Relaxed structures: Fm-3m NaF(100) on P21/c HfO2(11-1)

4 cells of NaF(100) on 1 of HfO2(11-1), with [01-1] along [101]; the film is strained by +4.6% and +0.9% in the plane and −0.8% along its normal. The learned potential PET-MAD placed the film on the substrate, for up to three pairs of terminations. DFT then relaxed up to 6 Å on each side of the interface, with the rest of the substrate held and the rest of the film rigid, and the same atoms of each slab alone.

The interface (32 F, 24 Hf, 32 Na and 48 O atoms), relaxed in r2SCAN+rVV10:
136
Lattice="6.7011 0 0 3.2166 6.506 0 0 0 50.4" pbc="T T F"
O 4.355 2.137 7.212
O 1.394 1.304 7.659
O 6.086 4.485 7.758
Hf 6.097 2.254 8.108
O 5.948 0.157 8.162
O 3.078 4.288 8.321
Hf 4.458 5.872 8.382
Hf 2.988 2.244 8.643
Hf 7.857 5.16 8.668
O 3.2 0.106 9.166
O 7.709 3.191 9.37
O 4.912 2.403 9.703
O 4.22 6.134 10.343
O 8.156 5.437 10.726
O 2.738 2.02 10.943
Hf 6.169 6.36 11.267
O 5.993 4.32 11.422
Hf 7.93 3.392 11.506
Hf 4.686 2.76 11.696
O 6.627 1.845 11.809
Hf 9.644 6.339 11.973
O 3.189 4.167 12.271
O 4.452 0.744 12.48
O 4.879 6.458 12.851
O 7.72 3.814 13.52
O 4.93 3.023 13.89
O 9.41 6.116 14.099
Hf 2.956 3.932 14.409
O 2.761 1.908 14.549
Hf 4.698 1.02 14.669
Hf 1.467 0.35 14.84
O 6.621 5.967 14.96
Hf 6.426 3.943 15.1
O 6.673 1.759 15.41
O 4.452 4.853 15.618
O 8.363 4.062 15.989
O 4.503 1.417 16.658
O 1.714 0.626 17.029
O 6.194 3.72 17.237
Hf 6.441 1.535 17.547
O 9.462 6.017 17.687
Hf 4.698 5.129 17.807
Hf 8.168 4.459 17.978
O 3.404 3.57 18.098
Hf 3.209 1.546 18.238
O 6.673 5.868 18.548
O 1.235 2.456 18.757
O 5.147 1.665 19.127
O 4.503 5.526 19.796
O 8.4 4.746 20.181
O 2.974 1.317 20.376
Hf 6.424 5.651 20.692
O 6.224 3.64 20.844
Hf 1.466 2.724 20.949
Hf 4.937 2.086 21.121
O 6.858 1.159 21.188
Hf 3.229 5.644 21.383
O 3.418 3.459 21.693
O 4.709 0.048 21.919
O 5.171 5.893 22.327
O 7.928 2.987 22.941
O 5.155 2.27 23.258
O 2.966 5.373 23.47
Hf 3.131 3.207 23.904
Hf 5.015 0.282 23.95
O 6.913 5.277 24.432
Hf 4.946 6.115 24.369
O 3.164 1.194 24.459
Hf 6.668 3.196 24.576
O 6.791 0.995 24.871
O 4.687 4.147 24.922
O 1.8 3.394 25.367
F 5.359 6.189 26.604
F 6.084 2.975 26.8
Na 3.994 1.105 27.107
Na 4.007 4.382 27.123
Na 0.786 1.295 27.166
Na 7.819 4.332 27.288
F 8.959 6.186 27.33
F 2.659 2.68 27.68
Na 5.787 2.815 29.507
F 4.154 4.491 29.522
F 7.403 4.461 29.533
Na 9.093 6.093 29.545
F 0.794 1.21 29.556
F 4.188 1.154 29.58
Na 5.725 6.115 29.559
Na 2.479 2.817 29.725
Na 0.795 1.203 31.84
Na 4.18 1.191 31.846
F 5.799 2.834 31.822
Na 4.109 4.469 31.834
Na 7.428 4.466 31.83
F 5.734 6.098 31.838
F 9.093 6.066 31.837
F 2.455 2.837 31.893
F 0.81 1.207 34.114
F 4.161 1.207 34.114
Na 2.452 2.834 34.114
Na 5.803 2.834 34.114
F 4.094 4.46 34.114
F 7.444 4.46 34.114
Na 5.736 6.087 34.114
Na 9.086 6.087 34.114
Na 0.81 1.207 36.369
Na 4.161 1.207 36.369
F 2.452 2.834 36.369
F 5.803 2.834 36.369
Na 4.094 4.46 36.369
Na 7.444 4.46 36.369
F 5.736 6.087 36.369
F 9.086 6.087 36.369
F 0.81 1.207 38.625
F 4.161 1.207 38.625
Na 2.452 2.834 38.625
Na 5.803 2.834 38.625
F 4.094 4.46 38.625
F 7.444 4.46 38.625
Na 5.736 6.087 38.625
Na 9.086 6.087 38.625
Na 0.816 1.21 40.898
Na 4.167 1.21 40.898
F 2.458 2.838 40.895
F 5.809 2.838 40.895
Na 4.1 4.463 40.898
Na 7.45 4.463 40.898
F 5.742 6.091 40.895
F 9.092 6.091 40.895
F 0.812 1.206 43.185
F 4.163 1.206 43.185
Na 2.452 2.832 43.154
Na 5.803 2.832 43.154
F 4.096 4.459 43.185
F 7.446 4.459 43.185
Na 5.736 6.085 43.154
Na 9.086 6.085 43.154

The strained slab of Fm-3m NaF(100) alone (32 F and 32 Na atoms), relaxed in r2SCAN+rVV10:
64
Lattice="6.7011 0 0 3.2166 6.506 0 0 0 30.24" pbc="T T F"
Na 0.801 1.21 7.204
Na 4.146 1.213 7.2
F 2.45 2.832 7.17
F 5.799 2.837 7.169
Na 4.082 4.464 7.199
Na 7.438 4.463 7.2
F 5.726 6.089 7.168
F 9.077 6.09 7.17
F 0.801 1.211 9.464
F 4.151 1.211 9.462
Na 2.443 2.836 9.46
Na 5.793 2.838 9.457
F 4.087 4.463 9.462
F 7.438 4.465 9.461
Na 5.726 6.09 9.455
Na 9.075 6.09 9.46
Na 0.804 1.204 11.73
Na 4.154 1.209 11.734
F 2.446 2.837 11.731
F 5.797 2.836 11.733
Na 4.084 4.463 11.73
Na 7.436 4.46 11.731
F 5.728 6.087 11.729
F 9.078 6.09 11.732
F 0.802 1.209 14
F 4.153 1.209 14
Na 2.444 2.836 14
Na 5.795 2.836 14
F 4.086 4.462 14
F 7.437 4.462 14
Na 5.728 6.089 14
Na 9.078 6.089 14
Na 0.802 1.209 16.256
Na 4.153 1.209 16.256
F 2.444 2.836 16.256
F 5.795 2.836 16.256
Na 4.086 4.462 16.256
Na 7.437 4.462 16.256
F 5.728 6.089 16.256
F 9.078 6.089 16.256
F 0.802 1.209 18.512
F 4.153 1.209 18.512
Na 2.444 2.836 18.512
Na 5.795 2.836 18.512
F 4.086 4.462 18.512
F 7.437 4.462 18.512
Na 5.728 6.089 18.512
Na 9.078 6.089 18.512
Na 0.808 1.212 20.785
Na 4.159 1.212 20.785
F 2.45 2.84 20.781
F 5.801 2.84 20.781
Na 4.092 4.465 20.785
Na 7.442 4.465 20.785
F 5.734 6.093 20.781
F 9.085 6.093 20.781
Na 2.445 2.834 23.04
Na 5.795 2.834 23.04
Na 5.728 6.087 23.04
Na 9.079 6.087 23.04
F 0.805 1.208 23.072
F 4.155 1.208 23.072
F 4.088 4.461 23.072
F 7.439 4.461 23.072
